Relaxed structures from a DFT study of Zr at the Σ17 (410)[001] symmetric tilt grain boundary in fcc Cu

They can include metastable forms and reference structures, such as a clean host or a free molecule. Learned potentials proposed many of the starting structures, and made any amorphous part.

A periodic cell (Cu161Zr), relaxed in r2SCAN with the first 27 atoms held:
162
Lattice="5.3635 -7.3714 0 5.3635 7.3714 0 0 0 23.923" pbc="T T T"
Cu 3.576 -4.219 0
Cu 7.151 -4.219 0
Cu 1.788 -2.368 0
Cu 5.363 -2.368 0
Cu 8.939 -2.368 0
Cu 3.576 -0.563 0
Cu 7.151 -0.563 0
Cu 5.363 3.152 0
Cu 5.363 6.808 0
Cu 5.363 -5.794 1.153
Cu 3.576 1.577 1.153
Cu 7.151 1.577 1.153
Cu 1.788 -0.205 1.53
Cu 5.363 -0.205 1.53
Cu 8.939 -0.205 1.53
Cu 3.576 -2.046 1.851
Cu 7.151 -2.046 1.851
Cu 5.363 5.325 1.851
Cu 3.576 -2.046 22.072
Cu 7.151 -2.046 22.072
Cu 5.363 5.325 22.072
Cu 1.788 -0.205 22.393
Cu 5.363 -0.205 22.393
Cu 8.939 -0.205 22.393
Cu 5.363 -5.794 22.77
Cu 3.576 1.577 22.77
Cu 7.151 1.577 22.77
Cu 5.365 -3.662 2.188
Cu 3.574 3.709 2.188
Cu 7.152 3.709 2.184
Cu 1.788 2.004 2.729
Cu 5.357 2.006 2.72
Cu 8.947 2.006 2.72
Cu 5.368 -7.183 3.196
Cu 3.574 0.188 3.195
Cu 7.153 0.188 3.184
Cu 1.791 -1.56 3.6
Cu 5.362 -1.558 3.604
Cu 8.945 -1.558 3.603
Cu 3.578 -3.26 4.011
Cu 7.153 -3.259 4.017
Cu 5.366 4.112 4.012
Cu 5.371 -4.976 4.428
Cu 3.574 2.396 4.427
Cu 7.155 2.387 4.396
Cu 1.791 0.64 4.886
Cu 5.364 0.646 4.866
Cu 8.946 0.646 4.867
Cu 3.575 -1.114 5.333
Cu 7.156 -1.098 5.307
Cu 5.376 6.259 5.332
Cu 5.364 -2.838 5.758
Cu 3.588 4.534 5.757
Cu 7.157 4.516 5.751
Cu 3.567 -4.567 6.152
Cu 7.158 -4.561 6.181
Cu 5.383 2.803 6.15
Cu 5.367 -6.296 6.588
Cu 3.585 1.073 6.587
Cu 7.157 1.087 6.575
Cu 1.795 -0.707 7.045
Cu 5.368 -0.653 7.015
Cu 8.951 -0.65 7.015
Cu 3.571 -2.424 7.504
Cu 7.161 -2.399 7.456
Cu 5.384 4.949 7.503
Cu 5.343 -4.144 7.905
Cu 3.614 3.228 7.901
Cu 7.157 3.238 7.924
Cu 1.797 1.478 8.295
Cu 5.391 1.523 8.324
Cu 8.927 1.525 8.325
Cu 3.569 -0.226 8.737
Cu 7.16 -0.189 8.724
Cu 5.388 7.145 8.738
Cu 5.356 -1.919 9.154
Cu 8.965 -1.919 9.153
Cu 1.799 -2.059 9.275
Cu 3.656 -3.721 9.756
Cu 5.3 3.653 9.754
Zr 7.163 -3.727 9.895
Cu 5.295 -5.486 10.082
Cu 3.666 1.883 10.077
Cu 7.158 2.092 10.113
Cu 1.799 0.17 10.448
Cu 5.403 0.199 10.453
Cu 8.919 0.201 10.452
Cu 3.645 -1.601 10.829
Cu 5.316 5.769 10.828
Cu 7.162 -1.428 10.859
Cu 7.163 4.226 11.91
Cu 5.369 -6.845 12.002
Cu 3.589 0.53 12.001
Cu 7.16 0.674 12.01
Cu 5.341 2.394 11.981
Cu 8.979 2.391 11.981
Cu 1.793 2.256 12.127
Cu 5.403 -3.173 12.178
Cu 3.55 4.199 12.181
Cu 3.569 -1.6 13.144
Cu 7.158 -1.552 13.147
Cu 5.39 5.769 13.144
Cu 1.797 0.144 13.545
Cu 5.381 0.207 13.522
Cu 8.937 0.206 13.522
Cu 5.361 -5.358 13.868
Cu 3.593 2.014 13.867
Cu 7.158 2.075 13.87
Cu 3.595 -3.718 14.208
Cu 7.157 -3.708 14.198
Cu 5.358 3.652 14.21
Cu 1.795 -2.036 14.746
Cu 5.369 -2.003 14.733
Cu 8.949 -2.003 14.732
Cu 3.59 -0.207 15.195
Cu 7.158 -0.197 15.2
Cu 5.362 7.164 15.195
Cu 1.795 1.537 15.599
Cu 5.372 1.544 15.612
Cu 8.942 1.544 15.612
Cu 5.376 -4.126 16.017
Cu 3.575 3.245 16.017
Cu 7.157 3.24 16.037
Cu 3.584 -2.41 16.433
Cu 7.157 -2.406 16.426
Cu 5.368 4.961 16.433
Cu 1.793 -0.656 16.882
Cu 5.367 -0.654 16.887
Cu 8.944 -0.655 16.887
Cu 5.369 -6.281 17.338
Cu 3.578 1.09 17.339
Cu 7.155 1.09 17.342
Cu 3.586 -4.55 17.765
Cu 7.155 -4.555 17.76
Cu 5.362 2.821 17.764
Cu 5.369 -2.829 18.168
Cu 3.576 4.543 18.167
Cu 7.155 4.541 18.173
Cu 3.578 -1.102 18.592
Cu 7.154 -1.101 18.589
Cu 5.367 6.27 18.591
Cu 1.79 0.648 19.047
Cu 5.366 0.649 19.048
Cu 8.943 0.649 19.047
Cu 5.367 -4.971 19.505
Cu 3.575 2.401 19.505
Cu 7.153 2.401 19.501
Cu 3.579 -3.253 19.915
Cu 7.152 -3.254 19.911
Cu 5.363 4.117 19.913
Cu 1.789 -1.554 20.321
Cu 5.366 -1.552 20.321
Cu 8.939 -1.552 20.32
Cu 5.364 -7.181 20.728
Cu 3.576 0.19 20.728
Cu 7.153 0.19 20.729
Cu 1.788 2.008 21.2
Cu 5.364 2.008 21.198
Cu 8.939 2.008 21.198
Cu 5.364 -3.66 21.738
Cu 3.575 3.712 21.737
Cu 7.152 3.71 21.736

A periodic cell (Cu161Zr), relaxed in r2SCAN with the first 27 atoms held:
162
Lattice="5.3635 -7.3714 0 5.3635 7.3714 0 0 0 23.923" pbc="T T T"
Cu 3.576 -4.219 0
Cu 7.151 -4.219 0
Cu 1.788 -2.368 0
Cu 5.363 -2.368 0
Cu 8.939 -2.368 0
Cu 3.576 -0.563 0
Cu 7.151 -0.563 0
Cu 5.363 3.152 0
Cu 5.363 6.808 0
Cu 5.363 -5.794 1.153
Cu 3.576 1.577 1.153
Cu 7.151 1.577 1.153
Cu 1.788 -0.205 1.53
Cu 5.363 -0.205 1.53
Cu 8.939 -0.205 1.53
Cu 3.576 -2.046 1.851
Cu 7.151 -2.046 1.851
Cu 5.363 5.325 1.851
Cu 3.576 -2.046 22.072
Cu 7.151 -2.046 22.072
Cu 5.363 5.325 22.072
Cu 1.788 -0.205 22.393
Cu 5.363 -0.205 22.393
Cu 8.939 -0.205 22.393
Cu 5.363 -5.794 22.77
Cu 3.576 1.577 22.77
Cu 7.151 1.577 22.77
Cu 5.363 -3.662 2.179
Cu 3.578 3.711 2.182
Cu 7.151 3.711 2.183
Cu 1.788 2.007 2.72
Cu 5.364 2.008 2.718
Cu 8.941 2.006 2.723
Cu 5.365 -7.183 3.193
Cu 3.575 0.188 3.192
Cu 7.155 0.188 3.194
Cu 1.786 -1.555 3.596
Cu 5.368 -1.556 3.591
Cu 8.946 -1.556 3.596
Cu 3.577 -3.254 4.003
Cu 7.16 -3.256 4.002
Cu 5.365 4.115 4.009
Cu 5.368 -4.978 4.41
Cu 3.579 2.399 4.409
Cu 7.153 2.399 4.41
Cu 1.79 0.645 4.87
Cu 5.368 0.644 4.86
Cu 8.944 0.641 4.875
Cu 3.572 -1.109 5.318
Cu 7.171 -1.112 5.326
Cu 5.366 6.267 5.332
Cu 5.377 -2.839 5.722
Cu 7.153 4.54 5.748
Cu 3.584 4.542 5.752
Cu 3.581 -4.556 6.136
Cu 7.162 -4.554 6.141
Cu 5.368 2.813 6.149
Cu 5.371 -6.291 6.584
Cu 3.584 1.087 6.569
Cu 7.156 1.084 6.567
Cu 1.793 -0.653 7.035
Cu 5.373 -0.69 6.984
Cu 8.952 -0.664 7.059
Cu 3.596 -2.43 7.466
Cu 7.164 -2.423 7.498
Cu 5.37 4.966 7.49
Cu 5.378 -4.114 7.862
Cu 3.585 3.241 7.892
Cu 7.157 3.23 7.885
Cu 5.368 1.501 8.291
Cu 1.8 1.559 8.285
Cu 8.947 1.558 8.276
Cu 3.647 -0.235 8.679
Cu 7.092 -0.231 8.678
Cu 5.379 7.165 8.784
Cu 1.838 -2.023 9.138
Cu 5.357 -2.035 9.205
Cu 8.959 -2.022 9.227
Cu 5.37 3.571 9.632
Cu 3.561 -3.72 9.717
Cu 7.183 -3.705 9.736
Cu 5.377 -5.261 10.033
Cu 3.594 2.032 10.078
Cu 7.141 2.03 10.071
Cu 1.907 0.203 10.28
Cu 8.839 0.223 10.268
Cu 5.363 0.201 10.44
Cu 3.569 -1.6 10.812
Cu 7.127 -1.565 10.79
Cu 5.492 5.585 10.768
Cu 3.577 4.248 11.761
Cu 8.9 2.434 11.95
Zr 5.366 -6.933 11.967
Cu 5.375 -3.18 11.991
Cu 3.55 0.568 11.96
Cu 7.204 0.568 11.955
Cu 1.842 2.425 11.965
Cu 5.375 2.393 11.959
Cu 7.165 4.251 12.158
Cu 3.618 -1.564 13.132
Cu 7.185 -1.597 13.111
Cu 5.251 5.58 13.147
Cu 5.386 0.198 13.477
Cu 1.909 0.229 13.646
Cu 8.833 0.208 13.65
Cu 3.606 2.029 13.844
Cu 7.149 2.032 13.839
Cu 5.368 -5.258 13.897
Cu 3.558 -3.707 14.185
Cu 7.189 -3.721 14.199
Cu 5.375 3.571 14.291
Cu 1.784 -2.02 14.694
Cu 5.389 -2.039 14.712
Cu 8.91 -2.023 14.786
Cu 5.369 7.162 15.132
Cu 3.65 -0.231 15.242
Cu 7.092 -0.235 15.246
Cu 5.373 1.5 15.629
Cu 1.797 1.557 15.648
Cu 8.941 1.56 15.644
Cu 3.586 3.228 16.033
Cu 7.157 3.24 16.027
Cu 5.364 -4.112 16.064
Cu 3.577 -2.424 16.422
Cu 5.374 4.968 16.434
Cu 7.146 -2.431 16.455
Cu 1.788 -0.664 16.863
Cu 5.366 -0.689 16.939
Cu 8.949 -0.652 16.886
Cu 5.368 -6.295 17.338
Cu 3.582 1.084 17.355
Cu 7.152 1.088 17.355
Cu 3.575 -4.554 17.783
Cu 7.157 -4.557 17.786
Cu 5.37 2.813 17.772
Cu 5.36 -2.837 18.201
Cu 3.584 4.54 18.171
Cu 7.153 4.54 18.17
Cu 3.564 -1.111 18.597
Cu 7.164 -1.108 18.603
Cu 5.369 6.268 18.591
Cu 1.79 0.639 19.046
Cu 5.365 0.644 19.061
Cu 8.942 0.644 19.052
Cu 5.364 -4.98 19.512
Cu 3.578 2.4 19.512
Cu 7.152 2.399 19.515
Cu 3.572 -3.255 19.922
Cu 7.155 -3.253 19.919
Cu 5.366 4.116 19.913
Cu 1.784 -1.556 20.326
Cu 5.364 -1.553 20.331
Cu 8.945 -1.555 20.325
Cu 5.365 -7.184 20.73
Cu 3.575 0.188 20.729
Cu 7.153 0.188 20.731
Cu 1.788 2.006 21.2
Cu 5.363 2.009 21.203
Cu 8.94 2.007 21.203
Cu 5.364 -3.662 21.741
Cu 3.577 3.712 21.74
Cu 7.15 3.712 21.742

A slab (Cu161Zr), relaxed in r2SCAN with the first 27 atoms held:
162
Lattice="5.3635 -7.3714 0 5.3635 7.3714 0 0 0 35.94" pbc="T T F"
Cu 3.577 -2.036 16.774
Cu 7.152 -2.036 16.774
Cu 5.364 5.335 16.774
Cu 1.789 -0.191 17.088
Cu 5.364 -0.191 17.088
Cu 8.94 -0.191 17.088
Cu 5.364 -5.777 17.466
Cu 3.577 1.594 17.466
Cu 7.152 1.594 17.466
Cu 3.577 -4.198 18.611
Cu 7.152 -4.198 18.611
Cu 1.789 -2.352 18.621
Cu 5.364 -2.352 18.621
Cu 8.94 -2.352 18.621
Cu 3.577 -0.542 18.62
Cu 7.152 -0.542 18.62
Cu 5.364 3.173 18.611
Cu 5.364 6.829 18.62
Cu 5.364 -5.769 19.77
Cu 3.577 1.602 19.77
Cu 7.152 1.602 19.77
Cu 1.789 -0.186 20.148
Cu 5.364 -0.186 20.148
Cu 8.94 -0.186 20.148
Cu 3.577 -2.028 20.471
Cu 7.152 -2.028 20.471
Cu 5.364 5.343 20.471
Cu 5.373 -6.5 6.43
Cu 3.626 0.636 6.453
Cu 7.123 0.632 6.451
Cu 8.822 2.348 6.834
Cu 1.925 2.353 6.832
Cu 5.375 2.38 6.84
Zr 5.367 -3.137 6.856
Cu 3.593 4.136 7.229
Cu 7.156 4.133 7.231
Cu 5.376 5.882 7.605
Cu 3.476 -1.47 7.667
Cu 7.267 -1.473 7.665
Cu 5.374 0.127 8.025
Cu 1.755 0.223 8.04
Cu 8.991 0.219 8.04
Cu 5.374 -5.339 8.52
Cu 3.623 1.955 8.532
Cu 7.127 1.952 8.533
Cu 3.575 -3.642 8.925
Cu 7.172 -3.64 8.922
Cu 5.374 3.722 8.93
Cu 1.761 -1.92 9.386
Cu 5.373 -1.943 9.355
Cu 8.986 -1.919 9.385
Cu 3.578 -0.195 9.827
Cu 7.167 -0.198 9.826
Cu 5.374 7.189 9.817
Cu 1.804 1.54 10.234
Cu 8.944 1.539 10.235
Cu 5.372 1.519 10.254
Cu 5.374 -4.1 10.666
Cu 3.594 3.263 10.681
Cu 7.149 3.263 10.681
Cu 3.575 -2.371 11.101
Cu 7.17 -2.372 11.103
Cu 5.371 4.99 11.125
Cu 8.956 -0.63 11.55
Cu 1.789 -0.63 11.55
Cu 5.372 -0.64 11.553
Cu 5.371 -6.259 11.989
Cu 3.581 1.102 11.997
Cu 7.16 1.102 11.996
Cu 3.583 -4.538 12.413
Cu 7.157 -4.539 12.415
Cu 5.371 2.824 12.433
Cu 5.37 -2.813 12.832
Cu 3.581 4.56 12.841
Cu 7.158 4.56 12.843
Cu 3.58 -1.081 13.271
Cu 7.158 -1.08 13.27
Cu 5.369 6.295 13.278
Cu 1.791 0.667 13.722
Cu 5.367 0.665 13.724
Cu 8.944 0.668 13.72
Cu 5.367 -4.956 14.173
Cu 3.576 2.415 14.175
Cu 7.16 2.414 14.176
Cu 3.581 -3.241 14.588
Cu 7.153 -3.24 14.587
Cu 5.366 4.134 14.589
Cu 1.792 -1.538 15.008
Cu 5.367 -1.54 15.005
Cu 8.94 -1.537 15.008
Cu 5.366 -7.164 15.418
Cu 3.579 0.207 15.416
Cu 7.153 0.207 15.416
Cu 1.788 2.021 15.882
Cu 5.366 2.022 15.883
Cu 8.942 2.02 15.883
Cu 5.365 -3.647 16.422
Cu 3.577 3.723 16.421
Cu 7.153 3.723 16.421
Cu 5.365 -3.642 20.822
Cu 3.577 3.73 20.822
Cu 7.152 3.73 20.822
Cu 1.789 2.025 21.356
Cu 5.365 2.025 21.357
Cu 8.941 2.025 21.355
Cu 5.365 -7.158 21.819
Cu 3.577 0.213 21.819
Cu 7.153 0.214 21.819
Cu 1.789 -1.532 22.236
Cu 5.365 -1.532 22.237
Cu 8.94 -1.531 22.235
Cu 3.577 -3.233 22.648
Cu 7.152 -3.233 22.649
Cu 5.365 4.138 22.648
Cu 5.365 -4.95 23.064
Cu 3.577 2.421 23.064
Cu 7.154 2.421 23.064
Cu 1.791 0.673 23.515
Cu 5.367 0.673 23.514
Cu 8.942 0.673 23.514
Cu 3.58 -1.072 23.967
Cu 7.155 -1.072 23.967
Cu 5.368 6.3 23.966
Cu 5.369 -2.804 24.405
Cu 3.581 4.567 24.402
Cu 7.157 4.567 24.403
Cu 3.582 -4.525 24.816
Cu 7.158 -4.525 24.816
Cu 5.37 2.846 24.815
Cu 5.37 -6.253 25.243
Cu 3.583 1.119 25.242
Cu 7.158 1.119 25.242
Cu 1.794 -0.625 25.691
Cu 5.37 -0.624 25.691
Cu 8.946 -0.625 25.691
Cu 3.582 -2.361 26.14
Cu 7.159 -2.361 26.14
Cu 5.371 5.011 26.14
Cu 5.371 -4.079 26.573
Cu 3.583 3.292 26.572
Cu 7.159 3.292 26.573
Cu 1.795 1.574 26.98
Cu 5.37 1.574 26.98
Cu 8.946 1.574 26.98
Cu 3.582 -0.177 27.396
Cu 7.158 -0.177 27.396
Cu 5.37 7.194 27.397
Cu 1.794 -1.97 27.903
Cu 5.37 -1.971 27.902
Cu 8.946 -1.97 27.903
Cu 3.582 -3.679 28.322
Cu 7.159 -3.679 28.322
Cu 5.371 3.693 28.323
Cu 5.37 -5.403 28.679
Cu 3.582 1.968 28.678
Cu 7.157 1.968 28.679
Cu 1.795 0.255 29.067
Cu 5.371 0.255 29.067
Cu 8.946 0.255 29.068
Cu 3.582 -1.432 29.454
Cu 7.158 -1.432 29.455
Cu 5.37 5.94 29.456

A slab (Cu161Zr), relaxed in r2SCAN with the first 27 atoms held:
162
Lattice="5.3635 -7.3714 0 5.3635 7.3714 0 0 0 35.94" pbc="T T F"
Cu 3.577 -2.036 16.774
Cu 7.152 -2.036 16.774
Cu 5.364 5.335 16.774
Cu 1.789 -0.191 17.088
Cu 5.364 -0.191 17.088
Cu 8.94 -0.191 17.088
Cu 5.364 -5.777 17.466
Cu 3.577 1.594 17.466
Cu 7.152 1.594 17.466
Cu 3.577 -4.198 18.611
Cu 7.152 -4.198 18.611
Cu 1.789 -2.352 18.621
Cu 5.364 -2.352 18.621
Cu 8.94 -2.352 18.621
Cu 3.577 -0.542 18.62
Cu 7.152 -0.542 18.62
Cu 5.364 3.173 18.611
Cu 5.364 6.829 18.62
Cu 5.364 -5.769 19.77
Cu 3.577 1.602 19.77
Cu 7.152 1.602 19.77
Cu 1.789 -0.186 20.148
Cu 5.364 -0.186 20.148
Cu 8.94 -0.186 20.148
Cu 3.577 -2.028 20.471
Cu 7.152 -2.028 20.471
Cu 5.364 5.343 20.471
Cu 5.373 -6.653 6.474
Cu 3.587 0.718 6.475
Cu 7.162 0.719 6.474
Cu 1.798 2.407 6.862
Cu 5.374 2.407 6.863
Cu 8.949 2.406 6.862
Cu 5.373 -3.245 7.257
Cu 3.585 4.126 7.257
Cu 7.161 4.126 7.258
Cu 3.586 -1.52 7.619
Cu 7.162 -1.52 7.618
Cu 5.374 5.852 7.619
Cu 1.797 0.186 8.033
Cu 5.374 0.186 8.034
Cu 8.949 0.186 8.034
Cu 5.373 -5.397 8.531
Cu 3.585 1.975 8.532
Cu 7.161 1.974 8.532
Cu 3.586 -3.643 8.949
Cu 7.161 -3.643 8.948
Cu 5.373 3.728 8.949
Cu 1.799 -1.919 9.368
Cu 5.375 -1.919 9.368
Cu 8.95 -1.918 9.368
Cu 3.586 -0.198 9.806
Cu 7.162 -0.198 9.807
Cu 5.373 7.174 9.807
Cu 1.798 1.531 10.246
Cu 5.373 1.531 10.246
Cu 8.949 1.531 10.246
Cu 5.374 -4.104 10.68
Cu 3.586 3.268 10.68
Cu 7.162 3.268 10.68
Cu 3.585 -2.371 11.111
Cu 7.161 -2.372 11.111
Cu 5.373 5 11.111
Cu 1.796 -0.638 11.544
Cu 5.372 -0.638 11.545
Cu 8.947 -0.638 11.545
Cu 5.37 -6.272 11.992
Cu 3.583 1.099 11.991
Cu 7.158 1.099 11.99
Cu 3.582 -4.542 12.422
Cu 7.158 -4.542 12.422
Cu 5.37 2.83 12.421
Cu 5.368 -2.814 12.843
Cu 3.581 4.557 12.843
Cu 7.157 4.558 12.842
Cu 3.58 -1.082 13.274
Cu 7.156 -1.082 13.274
Cu 5.368 6.289 13.275
Cu 1.792 0.66 13.717
Cu 5.367 0.661 13.717
Cu 8.942 0.661 13.717
Cu 5.367 -4.961 14.173
Cu 3.58 2.41 14.172
Cu 7.155 2.411 14.173
Cu 3.578 -3.241 14.591
Cu 7.154 -3.241 14.59
Cu 5.367 4.13 14.591
Cu 1.79 -1.539 15.009
Cu 5.366 -1.539 15.008
Cu 8.942 -1.539 15.008
Cu 5.365 -7.165 15.417
Cu 3.578 0.205 15.417
Cu 7.153 0.206 15.417
Cu 1.79 2.017 15.877
Cu 5.365 2.017 15.879
Cu 8.941 2.017 15.879
Cu 5.365 -3.649 16.419
Cu 3.577 3.723 16.419
Cu 7.152 3.723 16.422
Cu 5.365 -3.641 20.822
Cu 3.577 3.73 20.822
Cu 7.152 3.731 20.819
Cu 1.789 2.024 21.355
Cu 5.362 2.026 21.357
Cu 8.946 2.026 21.356
Cu 5.366 -7.158 21.822
Cu 3.576 0.213 21.82
Cu 7.152 0.214 21.817
Cu 1.79 -1.529 22.235
Cu 5.366 -1.532 22.236
Cu 8.94 -1.53 22.236
Cu 7.154 -3.234 22.65
Cu 3.579 -3.23 22.651
Cu 5.363 4.142 22.651
Cu 7.154 2.421 23.045
Cu 5.369 -4.948 23.067
Cu 3.575 2.422 23.065
Cu 1.792 0.676 23.519
Cu 5.365 0.67 23.513
Cu 8.943 0.671 23.514
Cu 3.583 -1.075 23.973
Cu 7.154 -1.078 23.968
Cu 5.365 6.299 23.972
Cu 5.374 -2.804 24.408
Cu 3.576 4.567 24.407
Cu 7.155 4.559 24.398
Cu 3.577 -4.524 24.809
Cu 7.158 -4.519 24.825
Cu 5.37 2.847 24.807
Cu 5.363 -6.248 25.241
Cu 3.588 1.121 25.242
Cu 7.156 1.121 25.215
Cu 1.795 -0.642 25.676
Cu 5.377 -0.631 25.694
Cu 8.936 -0.631 25.694
Cu 3.584 -2.372 26.143
Cu 5.37 5.001 26.141
Cu 7.158 -2.377 26.189
Cu 5.37 -4.073 26.598
Cu 3.583 3.299 26.597
Cu 7.157 3.304 26.58
Cu 1.794 1.569 26.953
Cu 5.4 1.569 26.96
Cu 8.916 1.568 26.96
Cu 3.567 -0.191 27.371
Cu 7.158 -0.166 27.395
Cu 5.385 7.179 27.368
Cu 1.796 -1.969 27.917
Cu 5.356 -1.905 27.927
Cu 8.958 -1.907 27.925
Cu 3.617 -3.67 28.351
Cu 5.338 3.704 28.352
Cu 5.259 -5.51 28.672
Zr 7.157 -3.722 28.718
Cu 3.697 1.863 28.673
Cu 7.158 1.986 28.693
Cu 1.795 0.33 29.08
Cu 5.38 0.254 29.091
Cu 8.937 0.253 29.09
Cu 3.563 -1.395 29.473
Cu 5.388 5.978 29.471
Cu 7.158 -1.236 29.59

A slab (Cu161Zr), relaxed in r2SCAN with the first 27 atoms held:
162
Lattice="5.3635 -7.3714 0 5.3635 7.3714 0 0 0 35.94" pbc="T T F"
Cu 3.577 -2.036 16.774
Cu 7.152 -2.036 16.774
Cu 5.364 5.335 16.774
Cu 1.789 -0.191 17.088
Cu 5.364 -0.191 17.088
Cu 8.94 -0.191 17.088
Cu 5.364 -5.777 17.466
Cu 3.577 1.594 17.466
Cu 7.152 1.594 17.466
Cu 3.577 -4.198 18.611
Cu 7.152 -4.198 18.611
Cu 1.789 -2.352 18.621
Cu 5.364 -2.352 18.621
Cu 8.94 -2.352 18.621
Cu 3.577 -0.542 18.62
Cu 7.152 -0.542 18.62
Cu 5.364 3.173 18.611
Cu 5.364 6.829 18.62
Cu 5.364 -5.769 19.77
Cu 3.577 1.602 19.77
Cu 7.152 1.602 19.77
Cu 1.789 -0.186 20.148
Cu 5.364 -0.186 20.148
Cu 8.94 -0.186 20.148
Cu 3.577 -2.028 20.471
Cu 7.152 -2.028 20.471
Cu 5.364 5.343 20.471
Cu 5.375 -6.65 6.474
Cu 3.587 0.722 6.473
Cu 7.163 0.722 6.473
Cu 1.799 2.409 6.861
Cu 5.375 2.41 6.86
Cu 8.95 2.41 6.861
Cu 5.374 -3.242 7.257
Cu 3.586 4.129 7.255
Cu 7.162 4.129 7.255
Cu 3.587 -1.516 7.618
Cu 7.162 -1.516 7.618
Cu 5.375 5.855 7.618
Cu 1.799 0.189 8.033
Cu 5.374 0.189 8.032
Cu 8.95 0.19 8.033
Cu 5.374 -5.394 8.531
Cu 3.587 1.978 8.53
Cu 7.162 1.977 8.53
Cu 3.587 -3.641 8.947
Cu 7.162 -3.64 8.947
Cu 5.375 3.731 8.947
Cu 1.8 -1.916 9.367
Cu 5.376 -1.915 9.367
Cu 8.951 -1.916 9.367
Cu 3.587 -0.195 9.805
Cu 7.162 -0.195 9.805
Cu 5.375 7.176 9.805
Cu 1.799 1.534 10.245
Cu 5.374 1.534 10.245
Cu 8.949 1.534 10.245
Cu 5.375 -4.1 10.679
Cu 3.587 3.27 10.678
Cu 7.162 3.27 10.678
Cu 3.587 -2.369 11.11
Cu 7.162 -2.368 11.11
Cu 5.374 5.003 11.11
Cu 1.797 -0.635 11.543
Cu 5.373 -0.635 11.543
Cu 8.948 -0.636 11.543
Cu 5.371 -6.269 11.988
Cu 3.583 1.102 11.99
Cu 7.159 1.101 11.99
Cu 3.583 -4.539 12.42
Cu 7.159 -4.539 12.421
Cu 5.371 2.832 12.421
Cu 5.369 -2.812 12.843
Cu 3.582 4.559 12.841
Cu 7.158 4.56 12.841
Cu 3.581 -1.081 13.273
Cu 7.156 -1.081 13.273
Cu 5.369 6.291 13.274
Cu 1.792 0.663 13.715
Cu 5.368 0.664 13.717
Cu 8.944 0.663 13.715
Cu 5.368 -4.96 14.171
Cu 3.58 2.412 14.171
Cu 7.156 2.412 14.171
Cu 3.579 -3.24 14.591
Cu 7.155 -3.24 14.591
Cu 5.367 4.132 14.59
Cu 1.791 -1.537 15.007
Cu 5.366 -1.537 15.007
Cu 8.942 -1.537 15.007
Cu 5.366 -7.164 15.417
Cu 3.578 0.207 15.415
Cu 7.155 0.207 15.416
Cu 1.79 2.017 15.877
Cu 5.365 2.019 15.879
Cu 8.941 2.017 15.877
Cu 5.365 -3.648 16.419
Cu 3.578 3.723 16.419
Cu 7.153 3.723 16.418
Cu 5.364 -3.644 20.824
Cu 3.575 3.729 20.821
Cu 7.155 3.729 20.819
Cu 1.792 2.022 21.359
Cu 5.365 2.02 21.356
Cu 8.939 2.023 21.359
Cu 5.366 -7.152 21.822
Cu 3.58 0.208 21.822
Cu 7.149 0.21 21.822
Cu 1.788 -1.527 22.235
Cu 5.366 -1.537 22.235
Cu 8.942 -1.527 22.235
Cu 3.573 -3.233 22.65
Cu 7.159 -3.235 22.649
Cu 5.366 4.132 22.632
Cu 5.366 -4.948 23.069
Cu 3.587 2.412 23.062
Cu 7.145 2.413 23.064
Cu 1.802 0.67 23.52
Cu 5.367 0.656 23.523
Cu 8.932 0.672 23.519
Cu 3.581 -1.078 23.979
Cu 7.155 -1.078 23.977
Cu 5.366 6.299 23.96
Cu 5.37 -2.798 24.404
Cu 3.602 4.567 24.39
Cu 7.133 4.567 24.391
Cu 3.549 -4.531 24.804
Cu 7.191 -4.533 24.804
Cu 5.368 2.828 24.81
Cu 5.37 -6.27 25.22
Cu 3.601 1.101 25.263
Cu 7.138 1.103 25.264
Cu 1.796 -0.608 25.7
Cu 8.945 -0.605 25.698
Cu 5.37 -0.66 25.75
Cu 3.535 -2.388 26.148
Cu 7.208 -2.384 26.145
Cu 5.369 5.031 26.131
Cu 5.371 -4.118 26.46
Cu 3.64 3.278 26.577
Cu 7.101 3.277 26.579
Cu 5.37 1.518 27.03
Cu 1.811 1.627 26.985
Cu 8.929 1.627 26.985
Cu 5.373 7.262 27.392
Cu 3.54 -0.177 27.459
Cu 7.199 -0.175 27.458
Cu 1.748 -1.915 27.897
Cu 8.992 -1.909 27.895
Zr 5.373 -2.136 28.179
Cu 5.368 3.7 28.354
Cu 3.309 -3.728 28.46
Cu 7.438 -3.728 28.457
Cu 5.372 -5.134 28.669
Cu 3.673 1.878 28.756
Cu 7.068 1.881 28.755
Cu 1.671 0.423 29.095
Cu 9.071 0.426 29.095
Cu 5.372 0.212 29.28
Cu 5.368 5.985 29.48
Cu 3.313 -1.33 29.636
Cu 7.43 -1.326 29.637
